Relaxed crystal structures

Bi3Te2Se (P-3m1), relaxed in r2SCAN+D4:
{"group": "P-3m1", "cell": {"a": 4.349, "c": 24.7}, "sites": [["Bi", "2c", 0, 0, 0.1334], ["Bi", "2d", "1/3", "2/3", 0.2811], ["Bi", "2d", "1/3", "2/3", 0.5341], ["Te", "2c", 0, 0, 0.3518], ["Te", "2d", "1/3", "2/3", 0.0634], ["Se", "2d", "1/3", "2/3", 0.7922]]}

BiAuTe3Cl (P-3m1), relaxed in r2SCAN+D4:
{"group": "P-3m1", "cell": {"a": 4.2, "c": 23.666}, "sites": [["Cl", "2d", "1/3", "2/3", 0.059], ["Bi", "2c", 0, 0, 0.1286], ["Te", "2d", "2/3", "1/3", 0.2043], ["Te", "2d", "1/3", "2/3", 0.3327], ["Au", "2c", 0, 0, 0.3895], ["Te", "2d", "2/3", "1/3", 0.4555]]}

PtGaTe3Cl (P-3m1), relaxed in r2SCAN+D4:
{"group": "P-3m1", "cell": {"a": 4.034, "c": 24.457}, "sites": [["Cl", "2d", "1/3", "2/3", 0.0575], ["Ga", "2d", "1/3", "2/3", 0.144], ["Te", "2c", 0, 0, 0.1948], ["Te", "2d", "1/3", "2/3", 0.3348], ["Pt", "2c", 0, 0, 0.3917], ["Te", "2d", "2/3", "1/3", 0.4466]]}

AlZrTe3Cl (P-3m1), relaxed in r2SCAN+D4:
{"group": "P-3m1", "cell": {"a": 4.042, "c": 27.076}, "sites": [["Cl", "2d", "1/3", "2/3", 0.0534], ["Al", "2d", "1/3", "2/3", 0.13], ["Te", "2c", 0, 0, 0.176], ["Te", "2d", "1/3", "2/3", 0.3102], ["Zr", "2c", 0, 0, 0.3748], ["Te", "2d", "2/3", "1/3", 0.4392]]}

AlTiTe3Cl (P-3m1), relaxed in r2SCAN+D4:
{"group": "P-3m1", "cell": {"a": 3.932, "c": 26.758}, "sites": [["Cl", "2d", "1/3", "2/3", 0.0547], ["Al", "2d", "1/3", "2/3", 0.1321], ["Te", "2c", 0, 0, 0.1807], ["Te", "2d", "1/3", "2/3", 0.3165], ["Ti", "2c", 0, 0, 0.378], ["Te", "2d", "2/3", "1/3", 0.4389]]}

GaTiTe3Cl (P-3m1), relaxed in r2SCAN+D4:
{"group": "P-3m1", "cell": {"a": 3.934, "c": 26.63}, "sites": [["Cl", "2d", "1/3", "2/3", 0.0534], ["Ga", "2d", "1/3", "2/3", 0.1327], ["Te", "2c", 0, 0, 0.181], ["Te", "2d", "1/3", "2/3", 0.3157], ["Ti", "2c", 0, 0, 0.3774], ["Te", "2d", "2/3", "1/3", 0.4386]]}

ScAlTe3Cl (P-3m1), relaxed in r2SCAN+D4:
{"group": "P-3m1", "cell": {"a": 4.067, "c": 26.282}, "sites": [["Cl", "2d", "1/3", "2/3", 0.0549], ["Al", "2d", "1/3", "2/3", 0.1338], ["Te", "2c", 0, 0, 0.1807], ["Te", "2d", "1/3", "2/3", 0.3144], ["Sc", "2c", 0, 0, 0.3778], ["Te", "2d", "2/3", "1/3", 0.4429]]}

AlTiTeSe2Cl (P-3m1), relaxed in r2SCAN+D4:
{"group": "P-3m1", "cell": {"a": 3.72, "c": 26.02}, "sites": [["Cl", "2d", "1/3", "2/3", 0.0575], ["Al", "2d", "1/3", "2/3", 0.1369], ["Se", "2c", 0, 0, 0.1798], ["Se", "2d", "1/3", "2/3", 0.3102], ["Ti", "2c", 0, 0, 0.3625], ["Te", "2d", "2/3", "1/3", 0.4315]]}

GaTiTeSeSCl (P-3m1), relaxed in r2SCAN+D4:
{"group": "P-3m1", "cell": {"a": 3.688, "c": 25.643}, "sites": [["Cl", "2d", "1/3", "2/3", 0.0569], ["Ga", "2d", "1/3", "2/3", 0.139], ["Se", "2c", 0, 0, 0.1838], ["S", "2d", "1/3", "2/3", 0.3123], ["Ti", "2c", 0, 0, 0.3572], ["Te", "2d", "2/3", "1/3", 0.4288]]}

GaTiTeSe2Cl (P-3m1), relaxed in r2SCAN+D4:
{"group": "P-3m1", "cell": {"a": 3.725, "c": 25.952}, "sites": [["Cl", "2d", "1/3", "2/3", 0.056], ["Ga", "2d", "1/3", "2/3", 0.1372], ["Se", "2c", 0, 0, 0.1809], ["Se", "2d", "1/3", "2/3", 0.3099], ["Ti", "2c", 0, 0, 0.3623], ["Te", "2d", "2/3", "1/3", 0.4314]]}

AlTiTe3Cl (Pm), relaxed in r2SCAN+D4:
{"group": "Pm", "cell": {"a": 6.318, "b": 3.926, "c": 14.827, "beta": 89.17}, "sites": [["Al", "1a", 0, 0, 0.0729], ["Al", "1b", 0.5044, 0.5, 0.949], ["Te", "1b", 0.2715, 0.5, 0.1003], ["Te", "1a", 0.7777, 0, 0.9216], ["Cl", "1a", 0.7769, 0, 0.1806], ["Cl", "1b", 0.289, 0.5, 0.8412], ["Ti", "1a", 0.7981, 0, 0.5105], ["Ti", "1b", 0.2982, 0.5, 0.5112], ["Te", "1a", 0.1424, 0, 0.3957], ["Te", "1b", 0.6412, 0.5, 0.3963], ["Te", "1a", 0.4551, 0, 0.6255], ["Te", "1b", 0.9538, 0.5, 0.626]]}

AlTiTe3Cl (P2/m), relaxed in r2SCAN+D4:
{"group": "P2/m", "cell": {"a": 6.312, "b": 3.93, "c": 29.146, "beta": 96.01}, "sites": [["Cl", "2n", 0.7585, 0.5, 0.0377], ["Te", "2m", 0.2667, 0, 0.0818], ["Al", "2n", -0.0005, 0.5, 0.0941], ["Al", "2m", 0.5297, 0, 0.1592], ["Te", "2n", 0.8095, 0.5, 0.1715], ["Cl", "2m", 0.3413, 0, 0.2149], ["Te", "2m", 0.7698, 0, 0.3249], ["Te", "2n", 0.269, 0.5, 0.3254], ["Ti", "2m", 0.4576, 0, 0.384], ["Ti", "2n", 0.9577, 0.5, 0.3842], ["Te", "2m", 0.1467, 0, 0.4426], ["Te", "2n", 0.6466, 0.5, 0.4425]]}
